Relaxed structures from a DFT study of an O vacancy holding one H in amorphous In-Ga oxide (In:Ga = 2:1)

They can include metastable forms and reference structures, such as a clean host or a free molecule. Learned potentials proposed many of the starting structures, and made any amorphous part.

A periodic cell (Ga24HIn48O107, charge +1), relaxed in r2SCAN:
180
Lattice="13.2072 0 0 0 13.2072 0 0 0 13.2072" pbc="T T T"
In 2.758 8.228 0.018
O 4.261 12.164 0.03
O 12.988 0.874 0.127
Ga 12.564 7.645 0.098
Ga 1.635 0.4 0.231
In 5.442 5.667 0.329
O 4.798 7.677 0.307
O 12.933 3.836 0.351
O 0.662 8.954 0.36
O 9.782 11.457 0.359
In 1.638 5.114 0.5
O 3.798 4.244 0.638
Ga 11.357 4.717 0.8
O 10.011 1.23 1
O 6.439 9.944 1.014
In 11.311 12.849 0.966
In 7.874 11.481 1.195
In 7.154 2.881 1.435
O 11.988 6.382 1.428
Ga 3.521 11.209 1.352
O 2.24 6.866 1.54
O 1.795 12.021 1.459
O 5.343 1.797 1.739
In 0.198 10.565 1.675
O 6.721 4.878 1.768
O 8.705 7.41 1.819
O 1.882 1.388 1.884
O 3.501 9.446 1.896
In 13.159 2.58 2.128
In 3.436 2.904 2.246
O 11.212 3.817 2.445
O 1.474 4.06 2.362
In 5.494 8.816 2.384
O 11.943 11.636 2.55
O 7.308 12.857 2.694
Ga 9.277 8.811 2.891
O 8.805 10.511 2.866
O 12.007 1.125 2.975
In 10.072 1.921 3.036
O 4.013 12.112 3.008
Ga 2.403 0.017 3.138
Ga 11.465 6.668 3.124
O 8.202 2.798 3.188
In 7.708 6.11 3.187
O 0.637 9.259 3.186
O 5.743 6.994 3.289
In 2.376 8.202 3.274
O 11.04 8.444 3.274
In 5.592 0.535 3.453
O 3.574 1.343 3.903
O 3.684 4.068 3.98
O 6.14 9.894 4.089
In 1.422 5.127 4.175
O 9.992 5.875 4.157
O 12.721 6.114 4.323
In 8.184 11.864 4.334
O 1.087 12.756 4.325
O 8.392 8.026 4.444
In 12.08 12.716 4.359
O 9.814 0 4.482
In 4.8 5.701 4.609
O 2.862 6.641 4.59
O 0.083 3.414 4.715
In 12.472 9.213 4.688
O 3.231 9.547 4.735
In 11.397 4.332 4.937
O 6.022 2.051 5.006
In 4.64 11.104 4.973
O 6.966 5.191 5.077
O 10.107 2.709 5.168
O 6.29 12.594 5.22
In 7.934 3.007 5.262
Ga 7.078 9.055 5.441
O 11.614 10.915 5.365
Ga 9.73 7.204 5.477
In 4.003 2.695 5.585
O 0.798 8.302 5.865
O 8.286 10.408 5.989
O 11.151 8.169 6.102
O 3.615 12.587 6.146
In 1.694 0.168 6.169
O 12.191 0.456 6.319
H 6.396 7.934 6.319
Ga 2.401 9.112 6.272
O 2.134 2.198 6.45
Ga 0.739 3.351 6.444
In 10.068 0.709 6.465
Ga 6.223 0.787 6.529
O 4.357 4.741 6.524
O 1.228 5.164 6.453
O 8.024 1.299 6.829
O 11.545 5.334 6.932
Ga 7.413 5.494 6.922
O 5.399 10.365 6.925
O 8.778 6.727 6.963
In 12.895 6.975 7.006
In 10.507 10.263 6.978
O 8.241 3.889 7.149
In 2.855 6.084 7.342
O 4.947 2.023 7.41
O 3.588 8.059 7.407
O 2.043 10.461 7.472
O 9.579 12.032 7.728
O 12.756 2.988 7.776
In 7.46 11.319 7.827
In 3.908 11.583 7.949
O 6.024 12.826 8.041
O 12.379 10.174 8.145
O 1.109 13.081 8.113
In 12.533 1.031 8.399
O 6.371 5.681 8.41
In 5.41 8.737 8.4
O 10.384 1.354 8.526
In 5 3.958 8.537
Ga 11.85 4.4 8.534
O 1.317 7.204 8.508
O 10.021 8.979 8.593
Ga 0.455 11.402 8.592
In 8.565 2.531 8.713
In 9.935 6.772 8.679
O 7.306 9.418 8.676
O 11.933 7.238 8.972
O 3.536 5.335 9.133
In 2.295 8.943 9.244
O 10.19 4.633 9.333
In 5.157 1.06 9.375
O 6.507 2.73 9.489
O 4.08 10.04 9.45
Ga 11.72 9.163 9.574
O 3.503 12.806 9.628
O 12.283 12.536 9.707
In 10.101 12.655 9.818
O 12.965 4.785 9.941
O 1.433 10.678 9.951
O 3.731 2.552 10.094
O 8.24 11.702 10.064
In 8.684 9.452 10.208
O 5.412 7.588 10.252
O 0.237 1.669 10.446
In 6.997 6.155 10.44
In 0.423 6.718 10.4
O 8.865 7.176 10.412
In 2.266 1.026 10.506
Ga 3.955 6.414 10.549
O 8.583 1.598 10.686
O 10.639 10.348 10.716
O 8.033 4.403 10.851
O 12.978 8.718 10.888
O 2.552 7.509 11.04
O 5.612 13.183 11.046
Ga 9.844 4.453 11.203
In 4.08 11.335 11.214
Ga 7.209 2.782 11.349
O 6.024 10.511 11.353
Ga 7.05 12.077 11.399
Ga 12.675 0.184 11.483
In 13.147 3.453 11.518
O 4.837 5.122 11.527
O 10.8 0.228 11.696
O 10.93 3.074 11.744
In 0.766 10.412 11.847
O 1.261 12.679 11.757
Ga 3.78 3.397 11.926
O 1.984 4.066 11.889
O 5.61 2.686 12.313
O 8.43 9.235 12.263
Ga 9.741 1.687 12.373
O 0.28 6.32 12.442
In 6.312 8.791 12.446
O 2.808 10.148 12.42
O 3.03 1.426 12.528
O 7.091 6.729 12.523
Ga 10.679 10.252 12.569
O 10.212 5.483 12.726
In 9.126 7.312 12.9
In 5.258 0.731 13.037
O 8.261 2.77 12.956
O 12.364 11.171 12.963
O 7.248 12.905 13.014
O 10.943 8.477 13.09

A periodic cell (Ga24HIn48O107, charge +1), relaxed in HSE06:
180
Lattice="13.2072 0 0 0 13.2072 0 0 0 13.2072" pbc="T T T"
Ga 12.575 7.654 0.096
O 4.292 12.114 0.053
Ga 1.623 0.378 0.249
O 12.987 0.881 0.158
O 12.94 3.853 0.316
In 5.443 5.684 0.323
O 4.807 7.687 0.297
O 0.661 8.971 0.363
O 9.768 11.44 0.364
In 1.65 5.117 0.5
O 3.816 4.242 0.65
Ga 11.363 4.731 0.767
In 11.29 12.83 0.938
O 10.04 1.235 0.992
O 6.513 9.885 1.059
In 7.873 11.48 1.216
In 7.135 2.891 1.434
O 11.979 6.391 1.416
Ga 3.519 11.229 1.399
O 2.24 6.887 1.49
O 1.79 12.012 1.462
O 5.343 1.787 1.737
O 6.736 4.894 1.744
In 0.183 10.57 1.674
O 8.712 7.404 1.835
O 1.887 1.384 1.894
O 3.514 9.453 1.892
In 13.146 2.555 2.044
In 3.431 2.904 2.242
O 11.21 3.819 2.389
O 1.458 4.048 2.352
In 5.485 8.818 2.405
O 11.969 11.69 2.537
O 7.271 12.824 2.707
Ga 9.274 8.813 2.903
O 8.805 10.512 2.888
O 12.012 1.18 3.024
In 10.091 1.967 3.011
O 3.991 12.123 3.038
Ga 11.456 6.658 3.112
Ga 2.395 0.04 3.16
O 8.188 2.753 3.172
In 7.692 6.118 3.188
In 2.358 8.213 3.242
O 0.625 9.271 3.185
O 5.739 6.994 3.296
O 11.034 8.433 3.287
In 5.586 0.541 3.462
O 3.581 1.351 3.913
O 3.712 4.056 3.965
O 6.109 9.876 4.111
In 1.392 5.119 4.165
O 10.003 5.873 4.159
O 12.714 6.106 4.301
In 8.178 11.876 4.339
O 1.083 12.794 4.349
In 12.071 12.74 4.361
O 2.837 6.625 4.499
O 8.393 8.028 4.455
O 9.8 13.203 4.494
In 4.777 5.707 4.594
In 12.468 9.208 4.691
O 3.216 9.541 4.731
O 0.086 3.451 4.77
O 6.024 2.047 5.016
In 11.405 4.341 4.963
In 4.627 11.095 4.994
O 10.096 2.739 5.139
O 6.979 5.185 5.063
In 7.937 2.993 5.239
O 6.268 12.595 5.218
Ga 7.087 9.065 5.445
O 11.623 10.915 5.355
Ga 9.743 7.204 5.468
In 4.014 2.714 5.577
O 0.788 8.308 5.873
O 8.265 10.434 5.99
O 11.153 8.173 6.101
In 1.731 0.203 6.167
O 3.61 12.571 6.17
O 12.137 0.466 6.319
Ga 2.405 9.094 6.272
O 2.147 2.224 6.444
H 6.422 7.953 6.356
In 10.047 0.694 6.462
Ga 6.208 0.78 6.529
Ga 0.756 3.384 6.481
O 4.36 4.763 6.503
O 1.255 5.19 6.47
O 8.014 1.272 6.822
O 11.593 5.333 6.938
Ga 7.447 5.465 6.905
O 5.365 10.375 6.94
O 8.814 6.688 6.953
In 12.91 6.988 7.02
In 10.518 10.28 6.972
O 8.232 3.841 7.139
O 4.941 2.03 7.412
In 2.869 6.075 7.381
O 3.595 8.038 7.39
O 2.053 10.43 7.489
O 9.572 12.02 7.739
O 12.782 2.992 7.816
In 7.463 11.336 7.833
In 3.888 11.574 7.966
O 6.025 12.835 8.05
O 12.363 10.196 8.145
O 1.075 13.069 8.066
In 12.514 1.027 8.373
O 6.411 5.628 8.397
In 5.405 8.755 8.392
O 10.363 1.341 8.517
In 5.041 3.95 8.502
Ga 11.866 4.415 8.548
O 1.331 7.217 8.528
O 10.021 8.995 8.58
Ga 0.457 11.4 8.573
In 8.523 2.466 8.69
In 9.947 6.795 8.673
O 7.285 9.461 8.692
O 11.94 7.262 8.959
O 3.565 5.285 9.132
O 10.221 4.691 9.345
In 2.299 8.951 9.261
In 5.138 1.05 9.389
O 6.497 2.706 9.492
O 4.077 10.036 9.461
Ga 11.718 9.178 9.569
O 3.484 12.794 9.641
O 12.273 12.568 9.697
In 10.109 12.646 9.821
O 12.992 4.809 9.943
O 1.394 10.665 9.944
O 3.723 2.516 10.127
O 8.249 11.713 10.085
O 5.412 7.544 10.179
In 8.686 9.453 10.193
In 7.012 6.164 10.418
In 0.418 6.744 10.405
O 8.846 7.195 10.368
O 0.257 1.676 10.463
Ga 3.966 6.394 10.532
In 2.273 1.013 10.557
O 8.589 1.625 10.684
O 10.634 10.348 10.713
O 8.023 4.414 10.865
O 12.961 8.722 10.893
O 2.572 7.496 11.026
O 5.595 13.148 11.046
Ga 9.839 4.461 11.187
In 4.098 11.314 11.229
Ga 7.212 2.787 11.353
O 6.03 10.485 11.383
Ga 7.045 12.059 11.409
Ga 12.669 0.213 11.475
In 13.175 3.472 11.498
O 4.832 5.124 11.546
O 10.803 0.239 11.697
O 10.93 3.094 11.742
In 0.745 10.418 11.844
O 1.22 12.676 11.769
Ga 3.804 3.405 11.927
O 2.003 4.043 11.918
O 8.463 9.222 12.245
O 5.606 2.653 12.303
Ga 9.751 1.709 12.372
O 0.294 6.335 12.438
O 2.784 10.132 12.364
O 7.097 6.746 12.505
In 6.352 8.793 12.487
O 3.029 1.367 12.561
Ga 10.655 10.233 12.565
O 10.204 5.494 12.708
In 9.13 7.31 12.918
In 5.247 0.706 13.04
O 8.244 2.747 12.968
O 12.344 11.154 12.971
O 7.222 12.874 13.026
O 10.944 8.468 13.089
In 2.769 8.24 13.195

A periodic cell (Ga24HIn48O107, charge -1), relaxed in r2SCAN:
180
Lattice="13.2072 0 0 0 13.2072 0 0 0 13.2072" pbc="T T T"
Ga 12.578 7.659 0.044
In 2.727 8.197 0.026
O 4.169 12.1 0.043
Ga 1.631 0.315 0.206
O 12.999 0.872 0.193
In 5.409 5.553 0.214
O 4.72 7.517 0.246
O 12.935 3.819 0.302
O 9.687 11.384 0.336
O 0.651 8.973 0.371
In 1.627 5.09 0.489
O 3.75 4.152 0.594
Ga 11.383 4.738 0.758
In 11.162 12.827 0.887
O 9.986 1.311 1.094
O 6.385 9.679 1.114
In 7.757 11.278 1.185
In 7.073 2.844 1.423
O 12.056 6.372 1.383
Ga 3.54 11.152 1.435
O 2.168 6.837 1.549
O 1.791 11.965 1.47
O 5.335 1.724 1.749
In 0.128 10.585 1.679
O 1.935 1.327 1.847
O 6.567 4.848 1.767
O 8.82 7.193 1.809
O 3.507 9.375 1.861
In 13.176 2.475 1.973
In 3.441 2.912 2.283
O 11.213 3.853 2.389
O 1.47 3.986 2.35
In 5.489 8.424 2.47
O 11.952 11.806 2.525
O 7.287 12.767 2.651
Ga 9.292 8.689 2.848
O 8.824 10.412 2.822
In 8.207 5.527 2.979
O 4.012 12.088 3.043
In 10.079 2.041 3.098
O 8.297 3.203 3.086
Ga 11.611 6.692 3.09
Ga 2.389 0.006 3.16
O 12.037 1.32 3.184
O 11.1 8.45 3.203
O 0.617 9.34 3.225
In 2.333 8.229 3.275
In 5.595 0.456 3.467
O 3.58 1.344 3.884
O 3.829 4.172 3.934
O 10.155 5.852 4.085
In 4.984 6.002 4.115
O 6.191 9.745 4.085
In 1.512 5.09 4.176
O 12.845 6.133 4.291
In 8.294 11.877 4.256
O 9.78 0.152 4.436
O 8.489 8.02 4.412
O 1.12 12.788 4.415
In 12.104 12.808 4.394
O 2.86 6.661 4.55
O 7.127 5.209 4.733
In 12.43 9.212 4.724
O 3.215 9.569 4.732
O 0.19 3.46 4.841
O 6.064 2.002 4.928
In 11.515 4.338 4.948
In 4.745 10.992 4.957
O 9.982 2.897 5.241
O 6.398 12.55 5.213
In 7.787 3.217 5.318
O 11.609 10.97 5.34
Ga 9.77 7.153 5.431
Ga 7.269 9.092 5.417
In 4.051 2.647 5.535
O 0.773 8.393 5.92
O 8.444 10.521 5.932
O 5.348 6.651 6.08
O 11.18 8.115 6.09
O 3.822 12.559 6.127
In 1.887 0.054 6.272
Ga 2.364 9.209 6.284
O 12.016 0.483 6.356
Ga 6.256 0.739 6.517
In 9.948 0.856 6.462
O 2.177 2.114 6.455
O 1.428 5.23 6.506
Ga 0.915 3.419 6.552
O 4.251 4.298 6.699
Ga 6.964 5.874 6.721
H 7.138 8.23 6.669
O 7.969 1.515 6.842
O 8.845 6.409 6.795
O 11.671 5.301 6.902
In 3.335 6.153 6.948
O 5.508 10.244 6.882
In 13.023 6.935 7.044
In 10.521 10.434 7.008
O 7.361 4.094 7.237
O 2.038 10.774 7.222
O 4.926 1.765 7.396
O 3.454 8.216 7.486
O 9.514 12.207 7.748
In 7.528 11.258 7.799
O 12.897 2.997 7.859
In 4.096 11.476 7.921
O 6.116 12.733 8.051
O 12.347 10.242 8.176
O 1.035 13.089 8.182
In 5.55 8.501 8.321
In 12.45 1.034 8.359
O 6.612 6.589 8.432
Ga 0.626 11.274 8.406
O 10.274 1.666 8.475
Ga 11.8 4.344 8.486
In 9.823 6.857 8.543
O 9.943 9.061 8.509
In 4.807 3.744 8.579
O 1.265 7.226 8.598
In 8.446 2.901 8.654
O 11.833 7.265 8.94
O 7.219 9.562 8.891
O 3.807 5.563 8.967
O 10.078 4.575 9.175
In 5.176 0.935 9.356
In 2.443 8.773 9.385
O 4.177 9.966 9.41
O 6.427 2.684 9.533
Ga 11.696 9.129 9.557
O 3.511 12.703 9.589
O 11.973 12.74 9.753
In 9.857 13.105 9.844
O 1.436 10.532 9.851
O 3.672 2.467 10.042
O 12.737 4.815 9.995
O 8.316 11.744 10.192
In 8.712 9.495 10.265
In 2.201 0.894 10.405
In 7.06 6.229 10.424
In 0.354 6.703 10.383
O 8.997 7.145 10.444
O 0.231 1.661 10.47
O 5.401 7.652 10.531
Ga 4.007 6.379 10.575
O 8.586 1.575 10.716
O 8.025 4.35 10.702
O 10.652 10.174 10.77
O 12.919 8.677 10.948
Ga 9.859 4.487 11.095
O 2.552 7.393 11.095
O 5.601 13.129 11.063
In 4.106 11.245 11.19
Ga 7.171 2.751 11.339
Ga 12.578 0.218 11.466
In 13.148 3.452 11.475
O 4.797 4.966 11.46
O 6.026 10.51 11.511
Ga 7.058 12.047 11.455
O 10.898 3.082 11.686
O 1.137 12.619 11.714
O 1.963 4.051 11.842
In 0.726 10.391 11.787
O 10.738 0.274 11.903
Ga 3.717 3.293 11.908
O 5.583 2.602 12.328
O 8.348 9.154 12.299
O 2.767 10.045 12.262
O 2.983 1.335 12.435
O 0.273 6.297 12.419
In 6.228 8.673 12.435
Ga 9.719 1.785 12.456
O 7.124 6.587 12.529
Ga 10.675 10.2 12.596
O 10.229 5.458 12.663
In 9.136 7.274 12.868
In 5.209 0.647 13.05
O 8.214 2.842 12.954
O 12.324 11.146 12.974
O 7.18 12.837 13.099
O 10.922 8.454 13.184

A periodic cell (Ga24HIn48O107, charge -1), relaxed in HSE06:
180
Lattice="13.2072 0 0 0 13.2072 0 0 0 13.2072" pbc="T T T"
Ga 12.587 7.666 0.04
In 2.74 8.22 0.004
O 4.206 12.088 0.042
Ga 1.588 0.328 0.231
O 12.956 0.864 0.206
In 5.423 5.578 0.203
O 4.724 7.531 0.219
O 12.973 3.823 0.295
O 0.653 8.979 0.376
O 9.695 11.364 0.364
In 1.646 5.102 0.508
O 3.78 4.151 0.626
Ga 11.413 4.752 0.72
In 11.178 12.771 0.905
O 6.444 9.637 1.116
O 10.052 1.271 1.194
In 7.761 11.272 1.197
In 7.1 2.809 1.38
O 12.061 6.377 1.379
Ga 3.53 11.171 1.428
O 2.179 6.863 1.508
O 1.785 11.976 1.466
O 6.671 4.818 1.64
O 5.359 1.715 1.732
In 0.144 10.574 1.691
O 8.834 7.191 1.821
O 1.909 1.346 1.867
O 3.523 9.391 1.857
In 13.167 2.509 2
In 3.448 2.92 2.3
O 11.222 3.84 2.328
O 1.482 4.007 2.376
In 5.495 8.435 2.466
O 11.992 11.807 2.543
O 7.268 12.746 2.655
O 8.818 10.416 2.838
In 8.218 5.503 2.942
Ga 9.291 8.694 2.861
O 8.315 3.175 3.04
O 3.996 12.1 3.041
In 10.126 2.056 3.146
Ga 11.585 6.68 3.079
Ga 2.39 0.024 3.164
O 12.08 1.349 3.245
In 2.341 8.236 3.246
O 11.095 8.438 3.217
O 0.616 9.324 3.23
In 5.589 0.455 3.454
O 3.59 1.356 3.88
O 3.901 4.16 3.936
O 10.144 5.841 4.087
In 4.985 6.008 4.081
O 6.162 9.738 4.09
In 1.472 5.117 4.192
O 12.812 6.12 4.283
In 8.28 11.886 4.257
O 9.773 0.143 4.437
O 8.499 8.049 4.429
O 1.134 12.802 4.425
In 12.125 12.8 4.4
O 2.85 6.649 4.485
O 7.145 5.199 4.678
In 12.433 9.188 4.734
O 3.218 9.541 4.731
O 6.073 1.999 4.912
O 0.174 3.501 4.881
In 11.509 4.369 5.008
In 4.725 10.982 4.969
O 9.989 2.913 5.213
O 6.356 12.55 5.197
In 7.792 3.212 5.263
O 11.622 10.948 5.35
Ga 9.766 7.157 5.427
Ga 7.262 9.107 5.414
In 4.085 2.664 5.533
O 0.775 8.371 5.923
O 8.416 10.543 5.933
O 5.343 6.563 6.046
O 11.207 8.067 6.082
O 3.763 12.501 6.142
In 1.897 0.121 6.256
O 12.007 0.47 6.333
Ga 2.39 9.141 6.28
In 9.95 0.851 6.439
O 2.186 2.154 6.428
Ga 6.247 0.729 6.504
O 1.447 5.259 6.511
Ga 0.926 3.454 6.576
H 7.063 8.216 6.643
Ga 6.972 5.856 6.72
O 7.964 1.493 6.801
O 4.218 4.254 6.773
O 8.836 6.459 6.808
O 11.69 5.291 6.949
O 5.487 10.245 6.895
In 3.371 6.127 6.958
In 10.535 10.483 7.029
In 13.012 6.951 7.073
O 7.479 4.095 7.162
O 2.09 10.64 7.307
O 4.895 1.712 7.372
O 3.485 8.165 7.493
O 9.499 12.224 7.74
In 7.525 11.263 7.796
O 12.933 2.996 7.893
In 4.089 11.467 7.937
O 6.116 12.726 8.047
O 1.007 13.046 8.118
O 12.345 10.271 8.197
In 12.447 1.023 8.32
In 5.559 8.512 8.346
O 10.325 1.7 8.382
O 6.561 6.563 8.419
Ga 0.665 11.237 8.385
Ga 11.796 4.317 8.525
In 9.835 6.869 8.541
O 9.959 9.086 8.488
In 8.404 2.846 8.577
O 1.231 7.282 8.617
In 4.641 3.73 8.669
O 7.231 9.573 8.885
O 3.717 5.566 9.006
O 11.823 7.281 8.957
O 10.084 4.58 9.218
In 5.182 0.938 9.339
In 2.437 8.8 9.361
O 4.175 9.961 9.424
O 6.318 2.772 9.493
Ga 11.701 9.141 9.563
O 3.509 12.7 9.613
O 11.912 12.832 9.772
In 9.81 13.191 9.816
O 1.42 10.538 9.878
O 12.767 4.823 10.003
O 3.627 2.435 10.083
In 8.729 9.502 10.245
O 8.339 11.756 10.202
O 8.479 1.638 10.37
In 7.064 6.236 10.405
In 0.348 6.729 10.392
O 8.968 7.173 10.4
In 2.207 0.867 10.479
O 0.258 1.68 10.507
O 5.41 7.644 10.518
Ga 3.999 6.402 10.589
O 7.989 4.377 10.798
O 10.655 10.158 10.777
O 12.912 8.686 10.966
O 5.625 13.143 11.046
Ga 9.828 4.465 11.106
O 2.558 7.439 11.092
In 4.105 11.233 11.2
Ga 7.159 2.725 11.259
Ga 7.054 12.025 11.44
Ga 12.542 0.268 11.469
In 0.008 3.483 11.473
O 4.774 4.984 11.48
O 6.015 10.497 11.504
O 1.088 12.63 11.735
O 10.898 3.103 11.753
In 0.71 10.401 11.8
O 10.68 0.318 11.915
O 2 4.068 11.882
Ga 3.739 3.298 11.952
O 5.587 2.584 12.303
O 8.375 9.158 12.275
O 2.749 10.083 12.289
O 0.274 6.299 12.416
In 6.254 8.675 12.431
O 2.966 1.318 12.478
O 7.127 6.63 12.51
Ga 9.852 1.819 12.633
Ga 10.655 10.176 12.598
O 10.208 5.458 12.664
O 8.197 2.599 12.88
In 9.132 7.278 12.876
In 5.231 0.634 13.04
O 12.309 11.122 13
O 7.167 12.787 13.092
O 10.921 8.436 13.181

A periodic cell (Ga24HIn48O107, charge +1), relaxed in r2SCAN:
180
Lattice="13.2072 0 0 0 13.2072 0 0 0 13.2072" pbc="T T T"
O 12.976 0.814 0.074
O 4.327 12.001 0.053
Ga 1.607 0.381 0.211
Ga 12.643 7.604 0.161
In 5.45 5.631 0.255
O 4.856 7.656 0.293
O 0.705 8.948 0.329
O 12.964 3.79 0.393
O 9.808 11.335 0.362
In 1.681 5.101 0.478
O 3.8 4.217 0.595
Ga 11.396 4.687 0.81
In 11.319 12.773 0.899
O 10.022 1.147 1.035
O 6.605 9.838 1.08
In 7.912 11.485 1.224
In 7.084 2.843 1.396
O 12.049 6.334 1.444
O 2.263 6.878 1.537
Ga 3.545 11.249 1.469
O 1.813 12.024 1.451
In 0.204 10.554 1.642
O 5.306 1.752 1.74
O 6.748 4.866 1.684
O 8.726 7.417 1.731
O 1.87 1.408 1.877
O 3.54 9.455 1.885
In 13.206 2.633 2.262
In 3.46 2.95 2.269
O 1.515 4.104 2.367
In 5.516 8.8 2.411
O 11.215 3.816 2.461
O 12.015 11.704 2.547
O 7.306 12.888 2.681
Ga 9.306 8.839 2.783
O 8.846 10.549 2.908
In 10.083 1.931 3.014
O 12.028 1.196 3.066
O 8.216 2.804 3.095
In 7.716 6.117 3.091
Ga 11.492 6.706 3.111
O 11.078 8.488 3.147
O 4.01 12.161 3.075
Ga 2.382 0.087 3.171
O 0.619 9.281 3.194
O 5.775 6.977 3.296
In 2.381 8.261 3.284
In 5.606 0.564 3.494
O 3.582 1.398 3.889
O 3.714 4.167 3.972
O 10.001 5.893 4.063
O 6.138 9.928 4.106
In 1.486 5.17 4.176
O 12.74 6.135 4.319
O 8.432 8.042 4.327
In 8.261 11.996 4.322
O 1.11 12.811 4.39
In 12.11 12.779 4.396
O 9.801 0.193 4.515
O 2.842 6.733 4.632
O 0.099 3.433 4.683
In 12.39 9.244 4.67
In 4.789 5.832 4.753
O 3.185 9.649 4.757
In 11.432 4.387 4.886
O 6.029 2.119 4.988
O 7.049 5.14 5.046
In 4.677 11.148 5.027
In 7.877 3.182 5.099
O 10.017 2.905 5.224
Ga 7.276 9.192 5.337
O 11.553 10.969 5.32
O 6.402 12.706 5.264
Ga 9.691 7.176 5.418
In 3.976 2.701 5.573
O 0.682 8.389 5.892
O 8.41 10.588 5.933
O 11.116 8.11 6.04
O 3.78 12.676 6.228
In 1.791 0.049 6.273
Ga 2.207 9.316 6.25
O 12.105 0.495 6.367
O 2.12 2.136 6.403
Ga 0.793 3.354 6.41
O 1.29 5.172 6.405
In 10.017 0.949 6.489
O 4.29 4.577 6.537
Ga 6.313 0.932 6.562
H 7.152 8.364 6.598
O 5.428 6.95 6.656
Ga 6.966 5.963 6.806
O 8.766 6.454 6.834
O 8.009 1.947 6.897
O 11.537 5.317 6.937
In 12.917 6.929 6.979
O 5.384 10.447 6.957
In 10.479 10.442 6.993
O 1.82 10.915 7.127
In 2.953 6.167 7.278
O 4.933 1.967 7.423
O 3.223 8.3 7.482
O 9.513 12.24 7.719
O 12.852 3.026 7.791
In 7.441 11.288 7.814
In 3.767 11.451 7.965
O 12.343 10.209 8.094
O 6.388 13.015 8.062
In 5.366 8.626 8.154
O 1.125 0.006 8.252
O 6.894 4.948 8.342
In 12.508 1.079 8.4
O 9.971 8.993 8.449
O 10.363 1.58 8.527
In 4.988 3.831 8.511
Ga 11.79 4.326 8.508
In 9.902 6.785 8.521
O 1.276 7.004 8.545
Ga 0.417 11.455 8.526
O 7.204 9.452 8.735
In 8.542 2.784 8.885
O 3.576 5.266 9.043
O 11.873 7.217 8.954
O 10.056 4.462 9.207
In 5.189 0.943 9.373
In 2.235 8.782 9.435
O 4.067 9.914 9.42
Ga 11.759 9.102 9.488
O 6.497 2.607 9.59
O 3.568 12.713 9.604
O 12.159 12.567 9.655
O 1.479 10.689 9.788
In 9.938 12.938 9.792
O 5.486 7.319 9.913
O 3.723 2.44 10.089
O 12.652 4.733 10.088
In 8.708 9.407 10.142
O 8.328 11.632 10.132
O 8.885 7.07 10.295
In 2.229 0.905 10.395
O 0.218 1.633 10.448
In 7.061 5.989 10.35
In 0.366 6.582 10.394
Ga 4.018 6.295 10.476
O 8.629 1.468 10.706
O 0.022 8.687 10.66
O 10.713 10.089 10.702
O 8.1 4.237 10.857
O 2.644 7.359 11.068
O 5.621 13.056 11.061
Ga 9.924 4.387 11.17
In 4.163 11.214 11.182
Ga 12.641 0.13 11.436
Ga 7.2 2.634 11.402
O 6.092 10.41 11.398
Ga 7.097 11.994 11.424
O 4.884 5.007 11.475
In 13.147 3.35 11.577
O 10.781 0.157 11.743
In 0.78 10.415 11.741
O 1.228 12.618 11.698
O 10.932 2.984 11.764
Ga 3.763 3.29 11.898
O 1.977 4.007 11.866
O 8.532 9.144 12.212
O 2.795 10.023 12.213
Ga 9.749 1.624 12.427
O 5.598 2.585 12.357
O 0.321 6.295 12.446
O 7.127 6.658 12.419
O 3.022 1.315 12.491
In 6.44 8.735 12.512
Ga 10.682 10.137 12.534
O 10.266 5.416 12.694
In 9.188 7.232 12.832
O 12.373 11.09 12.923
In 5.215 0.624 13.046
O 8.252 2.667 12.975
O 7.261 12.862 13.025
O 11.018 8.373 13.058
In 2.803 8.207 13.202
